Relaxed structures from a DFT study of the intrinsic stacking fault on (111) in a random fcc Al0.917Mg0.083 alloy

They can include metastable forms and reference structures, such as a clean host or a free molecule. Learned potentials proposed many of the starting structures, and made any amorphous part.

The alloy (Al66Mg6), relaxed in r2SCAN:
72
Lattice="8.5547 -4.9391 0 0 9.8781 0 -1.4258 0.8232 14.0298" pbc="T T T"
Al 2.817 6.534 1.145
Al 5.731 6.543 1.138
Mg 4.261 -0.817 1.158
Al 7.179 -0.827 1.196
Al -0.002 1.639 1.171
Al 2.822 1.674 1.169
Al 5.738 1.7 1.186
Al 1.426 4.109 1.164
Al 4.28 4.12 1.173
Al 7.135 4.12 1.171
Al 0.002 6.587 1.163
Al 1.382 9.057 1.174
Al 7.146 -2.477 3.503
Al 2.817 0.035 3.535
Al 5.738 0.023 3.532
Al 1.405 2.466 3.495
Al 4.294 2.456 3.479
Al 7.151 2.475 3.509
Al 0.012 4.944 3.511
Al 2.837 4.919 3.492
Al 5.72 4.91 3.51
Al 1.403 7.415 3.499
Mg 4.278 7.395 3.516
Al -0.006 9.876 3.513
Al 7.128 -4.113 5.83
Al 1.395 0.798 5.84
Al 4.28 0.779 5.811
Al 7.157 0.819 5.819
Al -0.019 3.289 5.833
Mg 2.866 3.28 5.842
Al 5.743 3.308 5.812
Al 1.428 5.79 5.832
Al 0 8.231 5.839
Al 5.725 -1.642 5.863
Al 4.297 5.773 5.865
Al 2.83 8.23 5.861
Al 5.71 -3.293 8.18
Al 4.27 -0.86 8.173
Al 7.151 -0.851 8.173
Al -0.01 1.638 8.159
Al 2.828 1.617 8.171
Mg 5.7 1.65 8.153
Al 1.416 4.142 8.175
Al 7.143 4.138 8.169
Al 4.276 4.156 8.196
Al 0.022 6.595 8.17
Al 2.849 6.59 8.177
Al 1.413 9.048 8.176
Al 4.283 -2.469 10.507
Al 7.107 -2.477 10.5
Al 2.853 -0.036 10.463
Al 5.718 -0.024 10.494
Mg 1.431 2.472 10.533
Al 4.298 2.511 10.5
Al 7.132 2.475 10.521
Al 5.712 4.948 10.496
Al -0.018 4.967 10.498
Al 2.866 4.981 10.507
Al 1.416 7.407 10.495
Al -0.02 9.85 10.502
Al 7.121 -4.111 12.837
Al 5.713 -1.662 12.847
Al 1.355 0.798 12.844
Mg 4.279 0.84 12.826
Al 7.159 0.824 12.845
Al 5.726 3.34 12.844
Al 1.42 5.755 12.835
Al 4.283 5.771 12.838
Al -0.016 8.223 12.849
Al 2.821 8.176 12.806
Al -0.024 3.303 12.866
Al 2.861 3.342 12.884

The alloy (Al66Mg6), relaxed in r2SCAN:
72
Lattice="8.5547 -4.9391 0 0 9.8781 0 0 -1.6464 14.029" pbc="T T T"
Al 7.189 -4.143 1.11
Al 2.805 -1.661 1.15
Al 0.039 3.289 1.147
Al 5.707 3.283 1.115
Al 4.214 5.737 1.11
Al 1.412 5.763 1.142
Mg 5.699 -1.688 1.197
Al 1.432 0.823 1.152
Al 4.244 0.861 1.168
Al 7.159 0.862 1.173
Al 2.845 3.303 1.16
Al 0.002 8.235 1.157
Al 7.203 -2.458 3.531
Al 4.211 -2.447 3.539
Al 0.038 0.004 3.509
Al 2.837 -0.013 3.475
Al 5.731 0.002 3.513
Al 1.453 2.473 3.509
Al 4.276 2.473 3.477
Al 7.136 2.454 3.502
Al 0.012 4.941 3.492
Al 2.808 4.958 3.508
Mg 5.705 4.976 3.47
Al 1.399 7.407 3.507
Al 2.815 -1.669 5.847
Al 5.71 -1.698 5.82
Al 1.407 0.823 5.842
Mg 4.288 0.816 5.836
Al 7.174 0.843 5.819
Al 0.034 3.294 5.83
Al 2.854 3.324 5.836
Al 8.55 3.3 5.838
Al 7.148 -4.111 5.87
Al 5.718 3.321 5.86
Al 1.421 5.766 5.851
Al 4.257 5.762 5.864
Al 5.693 -3.329 8.17
Al 4.252 -0.856 8.166
Al 1.411 -0.83 8.153
Mg 7.129 -0.819 8.158
Al 0.02 1.622 8.177
Al 2.836 1.673 8.176
Al 5.703 1.684 8.197
Al 1.453 4.126 8.171
Al 4.275 4.114 8.171
Al 7.133 4.114 8.177
Al 0.023 6.61 8.176
Al 2.842 6.58 8.176
Al 8.534 -4.95 10.505
Al 4.275 -2.51 10.482
Al 7.144 -2.493 10.502
Mg 2.852 -0.009 10.521
Al 5.726 0.034 10.509
Al 1.406 2.492 10.504
Al 4.284 2.503 10.512
Al 7.137 2.473 10.507
Al 0.013 4.94 10.526
Al 2.845 4.935 10.504
Al 5.701 4.934 10.508
Al 1.412 7.378 10.504
Al 7.147 -4.146 12.815
Mg 5.69 -1.632 12.835
Al 7.156 0.855 12.837
Al 0.016 3.292 12.845
Al 2.831 3.284 12.821
Al 5.707 3.303 12.827
Al 4.251 5.721 12.813
Al 1.417 5.751 12.833
Al 0.012 8.226 12.821
Al 2.818 -1.676 12.87
Al 1.411 0.828 12.856
Al 4.265 0.87 12.861

The alloy (Al66Mg6), relaxed in r2SCAN:
72
Lattice="8.5547 -4.9391 0 0 9.8781 0 1.4258 0.8232 14.0251" pbc="T T T"
Al 8.571 -1.643 1.148
Al 1.42 0.822 1.145
Al 2.837 3.294 1.145
Al 5.706 3.297 1.139
Al 8.571 3.293 1.135
Al 4.253 5.728 1.119
Al 7.153 5.727 1.122
Al 1.429 5.764 1.141
Mg 5.7 -1.647 1.161
Al 4.238 0.862 1.165
Al 7.161 0.863 1.156
Al 2.832 8.226 1.152
Al 7.19 4.097 3.449
Al 8.593 -3.297 3.482
Al 4.248 -0.788 3.511
Al 7.159 -0.791 3.508
Al 5.701 1.636 3.453
Al 2.848 1.654 3.494
Al 8.557 1.654 3.479
Al 1.415 4.115 3.48
Al 4.222 4.092 3.456
Mg 5.704 6.548 3.535
Al 2.817 6.58 3.478
Al 1.44 9.059 3.479
Al 8.556 -1.647 5.837
Al 1.447 0.832 5.84
Al 4.263 0.797 5.834
Al 7.113 0.782 5.807
Al 2.818 3.293 5.836
Mg 5.718 3.307 5.809
Al 8.606 3.332 5.811
Al 1.429 5.754 5.811
Al 2.849 8.226 5.834
Al 5.695 -1.644 5.88
Al 4.226 5.769 5.874
Al 7.187 5.788 5.871
Mg 8.55 1.654 8.143
Al 8.562 -3.286 8.185
Al 7.122 -0.86 8.174
Al 4.264 -0.829 8.181
Al 2.845 1.641 8.163
Al 5.679 1.621 8.17
Al 1.445 4.091 8.181
Al 4.271 4.13 8.187
Al 7.128 4.152 8.202
Al 2.866 6.596 8.182
Al 5.703 6.58 8.187
Al 1.441 9.083 8.183
Al 7.131 -2.476 10.5
Al 2.835 -0.02 10.507
Al 5.702 -0.042 10.474
Al 8.571 -0.018 10.496
Al 1.409 2.459 10.504
Mg 4.283 2.461 10.532
Al 7.154 2.502 10.504
Al 8.564 4.945 10.505
Al 2.836 4.968 10.506
Al 5.714 4.971 10.511
Al 1.434 7.416 10.526
Al 4.275 7.404 10.502
Al 5.672 -1.684 12.815
Al 8.576 -1.677 12.817
Al 1.431 0.821 12.831
Mg 7.114 0.842 12.816
Al 8.576 3.325 12.845
Al 4.269 5.756 12.831
Al 7.132 5.767 12.838
Al 2.846 8.224 12.84
Al 4.24 0.791 12.875
Al 2.837 3.297 12.867
Al 5.701 3.34 12.87
Al 1.447 5.76 12.85

The alloy (Al66Mg6), relaxed in r2SCAN:
72
Lattice="8.5547 -4.9391 0 0 9.8781 0 -1.4258 0.8232 14.0301" pbc="T T T"
Al 1.417 0.817 1.147
Al 2.841 3.301 1.148
Al 5.706 3.3 1.147
Al 4.247 5.733 1.123
Al 7.153 5.725 1.131
Al 1.427 5.763 1.149
Mg 5.699 -1.643 1.15
Al 4.245 0.86 1.165
Al 7.162 0.86 1.159
Al 0.023 3.293 1.154
Al 0.004 8.231 1.152
Al 2.822 8.226 1.154
Al 5.717 1.639 3.444
Al 4.236 -0.779 3.508
Al 7.172 -0.786 3.498
Al 0.017 1.649 3.468
Al 2.828 1.646 3.455
Al 1.436 4.124 3.484
Al 4.262 4.104 3.451
Al 7.132 4.086 3.485
Al 0.014 6.592 3.473
Al 2.826 6.601 3.466
Mg 5.699 6.58 3.513
Al 1.411 9.053 3.473
Al 4.251 -2.455 5.843
Al 7.151 -2.466 5.845
Al 5.735 -0.053 5.793
Al 2.817 -0.02 5.828
Al 1.39 2.469 5.806
Mg 4.263 2.472 5.805
Al 7.188 2.467 5.79
Al 0.015 4.949 5.829
Al 2.844 4.986 5.807
Al 1.426 7.416 5.813
Al -0.007 9.874 5.807
Al 5.715 4.946 5.863
Al 1.429 4.14 8.146
Al 4.275 -0.857 8.16
Al 7.156 -0.868 8.175
Al -0.016 1.623 8.154
Al 2.815 1.63 8.166
Mg 5.734 1.632 8.171
Al 7.154 4.126 8.17
Al 4.25 4.16 8.196
Al 0.046 6.6 8.176
Al 2.845 6.598 8.175
Al 5.699 6.577 8.188
Al 1.423 9.051 8.173
Al 7.108 -2.489 10.514
Al 2.858 -0.038 10.477
Al 5.725 -0.032 10.511
Mg 1.428 2.468 10.516
Al 4.303 2.501 10.519
Al 7.145 2.47 10.545
Al 5.709 4.933 10.505
Al -0.011 4.969 10.505
Al 2.854 4.973 10.515
Al 1.42 7.407 10.514
Al 4.276 7.398 10.512
Al -0.013 9.847 10.516
Al 5.727 -1.682 12.824
Mg 4.265 0.842 12.821
Al 7.154 0.823 12.85
Al 5.726 3.327 12.845
Al 1.414 5.76 12.831
Al 4.282 5.764 12.836
Al 7.133 5.758 12.834
Al 2.82 8.192 12.818
Al 1.39 0.797 12.868
Al -0.013 3.304 12.863
Al 2.845 3.34 12.867
Al 0 8.228 12.851

The alloy (Al66Mg6), relaxed in r2SCAN:
72
Lattice="8.5547 -4.9391 0 0 9.8781 0 0 -1.6464 14.0223" pbc="T T T"
Al 7.161 -4.15 1.127
Mg 5.699 -1.641 1.145
Al 4.244 5.728 1.131
Al 1.425 5.762 1.147
Al 0.008 8.234 1.147
Al 2.825 -1.651 1.16
Al 1.423 0.822 1.16
Al 4.246 0.859 1.17
Al 7.158 0.858 1.161
Al 0.022 3.292 1.153
Al 2.84 3.298 1.151
Al 5.707 3.298 1.151
Mg 5.706 -3.3 3.503
Al 1.417 -0.826 3.488
Al 4.243 -0.788 3.508
Al 7.169 -0.795 3.5
Al 0.026 1.649 3.482
Al 2.837 1.649 3.475
Al 5.719 1.644 3.462
Al 1.434 4.121 3.486
Al 4.262 4.103 3.469
Al 7.143 4.092 3.48
Al 0.01 6.59 3.477
Al 2.821 6.591 3.481
Al 4.257 -2.473 5.835
Al 7.155 -2.455 5.847
Al 0.004 0.009 5.8
Al 2.825 -0.026 5.801
Al 5.709 -0.044 5.789
Al 1.415 2.476 5.81
Mg 4.295 2.461 5.838
Al 7.172 2.489 5.786
Al 0.022 4.941 5.789
Al 2.844 4.959 5.802
Al 5.728 4.951 5.838
Al 1.413 7.403 5.819
Al 2.836 -1.683 8.128
Al 1.414 0.84 8.124
Al 1.455 5.748 8.15
Al 4.273 5.744 8.147
Al 7.137 -4.099 8.155
Al 5.677 -1.676 8.156
Al 4.254 0.795 8.152
Mg 7.136 0.837 8.151
Al 0.023 3.282 8.156
Al 2.842 3.29 8.178
Al 5.726 3.345 8.183
Al 0.026 8.273 8.157
Al 8.53 -4.926 10.502
Al 4.25 -2.531 10.473
Al 7.141 -2.467 10.472
Mg 2.849 -0.019 10.51
Al 5.725 0.034 10.5
Al 1.409 2.478 10.508
Al 4.299 2.499 10.508
Al 7.143 2.503 10.532
Al 0.011 4.924 10.539
Al 2.841 4.918 10.503
Al 5.702 4.95 10.505
Al 1.4 7.358 10.496
Al 7.158 -4.142 12.823
Mg 5.685 -1.627 12.797
Al 2.837 3.281 12.833
Al 5.703 3.304 12.844
Al 4.236 5.722 12.822
Al 0.015 8.232 12.834
Al 2.814 -1.677 12.877
Al 1.418 0.825 12.872
Al 4.271 0.869 12.869
Al 7.15 0.859 12.86
Al 0.014 3.286 12.855
Al 1.414 5.754 12.85

The alloy (Al66Mg6), relaxed in r2SCAN:
72
Lattice="8.5547 -4.9391 0 0 9.8781 0 1.4258 0.8232 14.0246" pbc="T T T"
Mg 5.701 -1.65 1.134
Al 8.573 -1.646 1.149
Al 5.708 3.285 1.146
Al 4.245 5.72 1.142
Al 7.155 5.719 1.14
Al 1.425 0.821 1.173
Al 4.255 0.858 1.166
Al 7.16 0.854 1.172
Al 2.844 3.291 1.158
Al 8.567 3.284 1.161
Al 1.425 5.763 1.158
Al 2.828 8.221 1.154
Al 8.576 -3.29 3.475
Al 4.243 -0.787 3.501
Al 7.165 -0.796 3.501
Al 2.835 1.644 3.47
Al 5.724 1.639 3.461
Al 8.569 1.649 3.49
Al 1.434 4.117 3.481
Al 4.266 4.099 3.463
Al 7.144 4.087 3.483
Al 2.825 6.591 3.477
Mg 5.704 6.579 3.509
Al 1.421 9.049 3.482
Al 2.823 -0.027 5.816
Al 5.707 -0.045 5.798
Al 8.577 -0.004 5.803
Al 1.409 2.467 5.81
Mg 4.292 2.458 5.823
Al 7.165 2.488 5.8
Al 8.551 4.946 5.802
Al 2.847 4.967 5.804
Al 5.722 4.954 5.847
Al 1.422 7.409 5.825
Al 4.25 7.414 5.843
Al 7.151 -2.46 5.854
Al 1.415 0.819 8.116
Mg 7.126 0.828 8.147
Al 2.834 3.323 8.144
Al 8.57 3.326 8.14
Al 1.457 5.779 8.143
Al 4.27 5.767 8.139
Al 5.687 -1.68 8.151
Al 8.58 -1.675 8.162
Al 4.248 0.793 8.152
Al 5.695 3.333 8.181
Al 7.129 5.762 8.152
Al 2.845 8.24 8.16
Al 8.514 -3.328 10.486
Al 7.133 -0.886 10.466
Al 4.305 -0.835 10.497
Mg 2.824 1.663 10.509
Al 5.685 1.67 10.486
Al 8.609 1.69 10.47
Al 7.119 4.105 10.496
Al 1.41 4.175 10.493
Al 4.265 4.164 10.491
Al 2.865 6.609 10.484
Al 5.696 6.566 10.482
Al 1.414 9.047 10.484
Al 5.673 -1.703 12.811
Al 8.593 -1.705 12.799
Mg 7.142 0.834 12.794
Al 5.667 3.319 12.829
Al 8.586 3.317 12.838
Al 7.121 5.742 12.841
Al 1.463 5.782 12.844
Al 4.27 5.763 12.843
Al 2.855 8.236 12.835
Al 1.413 0.797 12.872
Al 4.261 0.819 12.874
Al 2.849 3.317 12.872

The alloy (Al66Mg6), relaxed in r2SCAN:
72
Lattice="8.5547 -4.9391 0 0 9.8781 0 -1.4258 0.8232 14.029" pbc="T T T"
Mg 1.464 -0.84 1.119
Al -0.016 1.694 1.148
Al 7.081 4.11 1.142
Al 4.331 -0.781 1.205
Al 7.123 -0.813 1.155
Al 2.887 1.68 1.166
Al 5.71 1.658 1.173
Al 1.423 4.11 1.163
Al 4.273 4.116 1.159
Al -0.016 6.55 1.168
Al 2.845 6.52 1.205
Al 5.71 6.578 1.201
Al 7.094 -2.435 3.484
Mg -0.005 0.019 3.509
Al 2.9 0.003 3.532
Al 5.721 0.013 3.524
Al 1.469 2.484 3.475
Al 4.292 2.471 3.511
Al 7.122 2.455 3.499
Al 2.851 4.926 3.523
Al 5.662 4.932 3.508
Al 0.004 4.954 3.488
Al 1.443 7.377 3.53
Al 4.267 7.411 3.518
Al 2.857 -1.647 5.836
Al 5.671 -1.636 5.833
Al 4.284 0.826 5.841
Al 7.119 0.852 5.841
Mg 0.008 3.288 5.823
Al 2.885 3.289 5.841
Al 5.696 3.282 5.819
Al 1.446 5.775 5.839
Al 4.271 5.757 5.837
Al 7.088 5.76 5.836
Al 0.013 8.207 5.842
Al 1.462 0.805 5.862
Al 5.671 -3.274 8.147
Al 1.463 -0.833 8.175
Al 4.28 -0.822 8.173
Al 7.114 -0.796 8.169
Al 5.681 1.628 8.173
Al 0.041 1.652 8.178
Al 2.861 1.652 8.169
Al 1.439 4.125 8.192
Al 4.245 4.109 8.168
Mg 7.125 4.118 8.187
Al 0.011 6.556 8.168
Al 2.851 6.581 8.168
Mg 7.13 -2.483 10.509
Al 2.862 0.017 10.481
Al 5.675 0.014 10.509
Al 7.111 2.441 10.515
Al 1.464 2.49 10.498
Al 4.276 2.476 10.493
Al 2.847 4.947 10.507
Al 5.663 4.911 10.525
Al 0.009 4.955 10.503
Al 1.412 7.395 10.474
Al 4.245 7.41 10.484
Al 0.041 9.847 10.525
Al 7.113 0.801 12.836
Al 1.44 0.891 12.806
Al 4.283 0.87 12.837
Al 2.866 3.315 12.838
Al 1.403 5.731 12.836
Al 4.288 5.748 12.843
Al 7.113 5.739 12.831
Al -0.047 8.174 12.814
Al 5.7 -1.644 12.867
Al 0.018 3.299 12.869
Al 5.696 3.283 12.853
Mg 2.819 8.249 12.874

The alloy (Al66Mg6), relaxed in r2SCAN:
72
Lattice="8.5547 -4.9391 0 0 9.8781 0 0 -1.6464 14.0298" pbc="T T T"
Al 7.124 -4.116 1.142
Al 1.416 0.863 1.146
Al 4.298 0.862 1.141
Al 2.859 3.291 1.144
Al 5.696 3.289 1.144
Al 8.49 3.289 1.129
Al 1.404 5.717 1.119
Mg 2.854 -1.629 1.157
Al 5.765 -1.642 1.17
Al 7.127 0.822 1.152
Al 0.006 3.289 1.151
Al 4.3 5.717 1.177
Al 8.507 -4.923 3.461
Al 4.341 -2.471 3.539
Al 7.138 -2.468 3.51
Al 2.908 0.049 3.501
Al 5.719 0.01 3.496
Al 8.538 -0.026 3.5
Al 1.429 2.496 3.479
Al 4.277 2.479 3.508
Al 7.077 2.473 3.501
Al 2.86 4.922 3.498
Al 5.693 4.939 3.507
Mg 1.41 7.416 3.519
Al 7.085 -4.107 5.838
Al 5.709 -1.639 5.849
Al 8.54 -1.617 5.847
Mg 1.421 0.82 5.812
Al 4.312 0.827 5.843
Al 7.122 0.823 5.824
Al 2.869 3.308 5.844
Al 5.691 3.289 5.848
Al 8.508 3.295 5.845
Al 4.274 5.758 5.838
Al 2.882 -1.665 5.882
Al 1.439 5.738 5.851
Al 7.095 4.137 8.148
Al 5.701 -3.289 8.167
Al 8.537 -3.272 8.17
Al 1.463 -0.817 8.174
Al 4.29 -0.815 8.168
Al 7.109 -0.838 8.175
Al 5.677 1.646 8.176
Al 2.864 1.651 8.186
Mg 8.553 1.651 8.192
Al 1.439 4.082 8.172
Al 4.274 4.11 8.165
Al 2.887 6.573 8.172
Al 4.29 -2.452 10.484
Al 7.104 -2.457 10.513
Mg 0.003 -0.019 10.502
Al 2.889 0.014 10.505
Al 5.704 0 10.506
Al 8.544 -0.026 10.525
Al 7.096 2.442 10.533
Al 1.439 2.484 10.512
Al 4.275 2.471 10.515
Al 2.837 4.922 10.482
Al 5.684 4.928 10.48
Al 1.463 7.385 10.534
Al 8.544 -1.654 12.834
Al 2.838 -1.599 12.81
Al 5.709 -1.624 12.846
Al 1.439 0.839 12.85
Al 4.283 0.828 12.832
Al 7.113 0.807 12.836
Al 2.849 3.274 12.842
Al 5.72 3.264 12.835
Al 1.388 5.744 12.812
Mg 4.289 5.755 12.829
Al 7.153 -4.113 12.853
Al 0.004 8.211 12.866

The alloy (Al66Mg6), relaxed in r2SCAN:
72
Lattice="8.5547 -4.9391 0 0 9.8781 0 1.4258 0.8232 14.0246" pbc="T T T"
Al 8.56 -1.641 1.142
Al 4.299 0.838 1.145
Al 7.129 0.824 1.141
Al 1.406 0.86 1.134
Al 2.854 3.292 1.127
Al 5.705 3.278 1.138
Al 8.512 3.281 1.128
Al 5.755 -1.64 1.157
Al 1.417 5.746 1.15
Al 4.302 5.718 1.159
Al 7.133 5.754 1.154
Mg 2.856 8.231 1.165
Al 2.864 1.658 3.45
Al 8.55 -3.248 3.495
Al 4.341 -0.825 3.513
Al 7.132 -0.816 3.481
Al 5.698 1.646 3.489
Al 8.519 1.624 3.48
Al 1.406 4.131 3.452
Al 4.306 4.114 3.452
Al 7.092 4.101 3.486
Al 2.883 6.523 3.525
Al 5.725 6.583 3.483
Mg 1.41 9.049 3.53
Al 5.724 -1.65 5.842
Al 8.519 -1.612 5.833
Al 4.274 0.793 5.826
Al 7.102 0.824 5.839
Al 1.414 0.851 5.838
Mg 2.851 3.325 5.815
Al 5.716 3.299 5.84
Al 1.383 5.805 5.83
Al 4.328 5.78 5.838
Al 7.143 5.765 5.828
Al 8.49 3.268 5.853
Al 2.904 8.197 5.858
Al 8.524 -3.266 8.143
Al 4.314 -0.826 8.173
Al 7.129 -0.815 8.184
Al 8.525 1.628 8.181
Al 2.893 1.657 8.172
Al 5.7 1.656 8.164
Al 1.409 4.147 8.18
Al 4.286 4.123 8.208
Al 7.093 4.119 8.184
Al 2.863 6.549 8.162
Al 5.704 6.585 8.172
Mg 1.423 9.06 8.177
Al 7.106 -2.478 10.477
Al 2.889 -0.025 10.526
Al 5.712 0.026 10.481
Al 8.533 0.017 10.52
Mg 1.428 2.451 10.501
Al 4.315 2.481 10.508
Al 7.13 2.473 10.499
Al 5.699 4.946 10.522
Al 8.521 4.917 10.524
Al 2.862 4.952 10.514
Al 1.418 7.387 10.52
Al 4.258 7.395 10.47
Mg 5.708 -1.65 12.815
Al 7.137 0.849 12.847
Al 4.263 0.871 12.823
Al 5.711 3.294 12.842
Al 8.545 3.281 12.834
Al 4.265 5.745 12.848
Al 7.146 5.735 12.841
Al 1.421 5.756 12.842
Al 2.809 8.214 12.823
Al 8.575 -1.646 12.861
Al 1.422 0.802 12.863
Al 2.862 3.306 12.854

The alloy (Al66Mg6), relaxed in r2SCAN:
72
Lattice="8.5547 -4.9391 0 0 9.8781 0 -1.4258 0.8232 14.0223" pbc="T T T"
Al 4.295 0.844 1.141
Al 1.41 0.868 1.131
Al 0.001 3.306 1.15
Al 2.854 3.295 1.141
Al 1.415 5.743 1.148
Al -0.045 8.224 1.14
Mg 2.849 -1.64 1.156
Al 5.749 -1.634 1.17
Al 7.13 0.824 1.154
Al 5.698 3.287 1.154
Al 4.291 5.718 1.174
Al 7.122 5.762 1.15
Al 2.897 1.664 3.446
Al 5.694 -3.287 3.479
Mg 1.418 -0.798 3.527
Al 4.333 -0.807 3.502
Al 7.146 -0.817 3.491
Al -0.037 1.674 3.454
Al 5.717 1.652 3.473
Al 1.429 4.124 3.451
Al 4.269 4.103 3.49
Al 7.088 4.116 3.464
Al 2.86 6.547 3.501
Al -0.001 6.569 3.469
Al 4.268 -2.463 5.819
Al 7.093 -2.473 5.816
Al 5.727 -0.001 5.821
Mg 1.444 2.463 5.814
Al 4.334 2.467 5.827
Al 7.136 2.452 5.784
Al 5.667 4.943 5.791
Al 0.001 4.958 5.816
Al 2.853 4.967 5.822
Al -0.041 9.877 5.824
Al 2.918 -0.007 5.851
Al 1.418 7.399 5.851
Al 7.136 -0.816 8.145
Al 5.647 6.592 8.14
Al 1.465 -0.816 8.167
Al 4.295 -0.828 8.176
Al 2.891 1.642 8.195
Al 5.701 1.614 8.174
Al 0.036 1.653 8.171
Al 1.418 4.135 8.2
Al 4.229 4.114 8.166
Mg 7.114 4.117 8.173
Al -0.002 6.56 8.168
Al 2.833 6.587 8.169
Mg 7.127 -2.489 10.486
Al 2.865 0.016 10.489
Al 5.69 0.016 10.521
Al 1.461 2.48 10.522
Al 4.288 2.478 10.504
Al 7.117 2.451 10.535
Al 2.842 4.941 10.523
Al 5.665 4.912 10.538
Al 0 4.951 10.513
Al 1.4 7.394 10.477
Al 4.255 7.393 10.486
Al 0.035 9.851 10.534
Al 7.12 0.818 12.837
Al 1.413 0.871 12.816
Al 4.288 0.853 12.842
Al 0.005 3.307 12.848
Al 2.859 3.299 12.836
Al 5.694 3.286 12.847
Al 1.41 5.741 12.841
Al 4.291 5.738 12.843
Al -0.045 8.211 12.824
Mg 2.856 8.225 12.821
Al 5.722 -1.64 12.854
Al 7.123 5.747 12.862

The alloy (Al66Mg6), relaxed in r2SCAN:
72
Lattice="8.5547 -4.9391 0 0 9.8781 0 0 -1.6464 14.0301" pbc="T T T"
Al 7.121 -4.115 1.148
Mg 2.851 -1.641 1.144
Al 8.553 -1.633 1.146
Al 4.297 0.846 1.141
Al 7.128 0.822 1.145
Al 1.41 0.87 1.13
Al 2.861 3.297 1.148
Al 5.702 3.289 1.142
Al 8.507 3.282 1.136
Al 1.414 5.743 1.141
Al 5.743 -1.635 1.172
Al 4.297 5.723 1.164
Al 5.7 -3.295 3.489
Al 8.516 -3.263 3.458
Mg 1.416 -0.803 3.504
Al 4.327 -0.816 3.507
Al 7.137 -0.814 3.494
Al 5.707 1.645 3.474
Al 8.542 1.624 3.475
Al 2.892 1.664 3.457
Al 1.422 4.133 3.462
Al 4.279 4.11 3.491
Al 7.088 4.113 3.48
Al 2.87 6.547 3.5
Al 8.514 -4.946 5.806
Al 4.287 -2.474 5.813
Al 7.099 -2.455 5.81
Al 2.881 -0.024 5.848
Al 5.707 0.004 5.811
Al 8.534 0.025 5.82
Mg 1.426 2.466 5.809
Al 4.311 2.465 5.809
Al 7.121 2.456 5.779
Al 2.879 4.947 5.811
Al 5.705 4.931 5.82
Al 1.443 7.374 5.814
Al 7.104 -4.07 8.128
Al 7.094 0.791 8.149
Al 1.451 5.716 8.15
Al 4.287 5.761 8.137
Al 2.882 -1.661 8.165
Al 5.695 -1.635 8.15
Al 8.533 -1.637 8.179
Al 1.458 0.847 8.158
Al 4.282 0.824 8.151
Al 2.88 3.294 8.171
Al 5.682 3.276 8.155
Mg 8.552 3.259 8.154
Al 4.278 -2.44 10.482
Al 7.092 -2.439 10.518
Mg 0.005 0.013 10.52
Al 2.886 0.02 10.497
Al 5.697 0.003 10.512
Al 8.538 -0.008 10.496
Al 7.102 2.417 10.535
Al 1.444 2.501 10.519
Al 4.285 2.474 10.517
Al 2.837 4.921 10.48
Al 5.691 4.932 10.462
Al 1.456 7.355 10.532
Al 8.542 -1.652 12.841
Al 2.834 -1.588 12.817
Al 5.727 3.275 12.84
Al 1.372 5.744 12.827
Mg 4.284 5.763 12.811
Al 7.147 -4.108 12.874
Al 5.703 -1.617 12.859
Al 1.438 0.844 12.87
Al 4.287 0.835 12.852
Al 7.116 0.814 12.852
Al 2.84 3.28 12.856
Al 8.554 3.277 12.881

The alloy (Al66Mg6), relaxed in r2SCAN:
72
Lattice="8.5547 -4.9391 0 0 9.8781 0 1.4258 0.8232 14.0251" pbc="T T T"
Al 4.292 0.837 1.147
Al 1.412 0.877 1.134
Al 8.504 3.285 1.142
Mg 2.853 8.234 1.138
Al 5.745 -1.642 1.18
Al 8.561 -1.633 1.154
Al 7.126 0.821 1.158
Al 2.855 3.297 1.154
Al 5.694 3.279 1.164
Al 1.415 5.75 1.151
Al 4.295 5.724 1.177
Al 7.124 5.762 1.16
Al 2.898 1.662 3.449
Al 8.515 -3.267 3.454
Al 4.325 -0.815 3.509
Al 7.139 -0.819 3.493
Al 5.713 1.647 3.484
Al 8.546 1.627 3.474
Al 1.43 4.131 3.457
Al 4.277 4.111 3.493
Al 7.09 4.114 3.479
Al 2.868 6.551 3.507
Al 5.697 6.585 3.486
Mg 1.417 9.078 3.508
Al 7.096 -2.463 5.813
Al 5.708 0 5.822
Al 8.537 0.028 5.818
Mg 1.43 2.461 5.792
Al 4.303 2.474 5.817
Al 7.118 2.466 5.798
Al 2.869 4.949 5.82
Al 5.694 4.934 5.819
Al 8.514 4.933 5.82
Al 1.433 7.386 5.828
Al 4.282 7.404 5.824
Al 2.888 -0.02 5.85
Al 5.708 -1.649 8.137
Al 8.546 -1.634 8.137
Al 4.289 0.832 8.143
Al 7.113 0.816 8.142
Al 5.672 3.293 8.141
Al 1.437 5.733 8.143
Al 4.268 5.759 8.139
Al 7.098 5.781 8.122
Al 1.46 0.831 8.154
Al 2.859 3.296 8.161
Mg 8.551 3.301 8.181
Al 2.887 8.219 8.15
Al 4.279 -0.815 10.444
Mg 8.535 -3.298 10.515
Al 7.149 -0.776 10.45
Al 2.882 1.646 10.49
Al 5.709 1.645 10.49
Al 8.56 1.639 10.513
Al 1.443 4.145 10.488
Al 4.259 4.102 10.484
Al 7.069 4.091 10.513
Al 5.651 6.548 10.453
Al 2.852 6.584 10.487
Al 1.469 9.048 10.517
Mg 5.735 -1.665 12.789
Al 4.261 0.866 12.813
Al 7.151 0.851 12.846
Al 2.847 3.3 12.83
Al 5.692 3.282 12.845
Al 8.547 3.295 12.845
Al 4.262 5.727 12.842
Al 1.432 5.771 12.844
Al 2.808 8.222 12.816
Al 8.603 -1.61 12.868
Al 1.436 0.819 12.871
Al 7.115 5.7 12.875
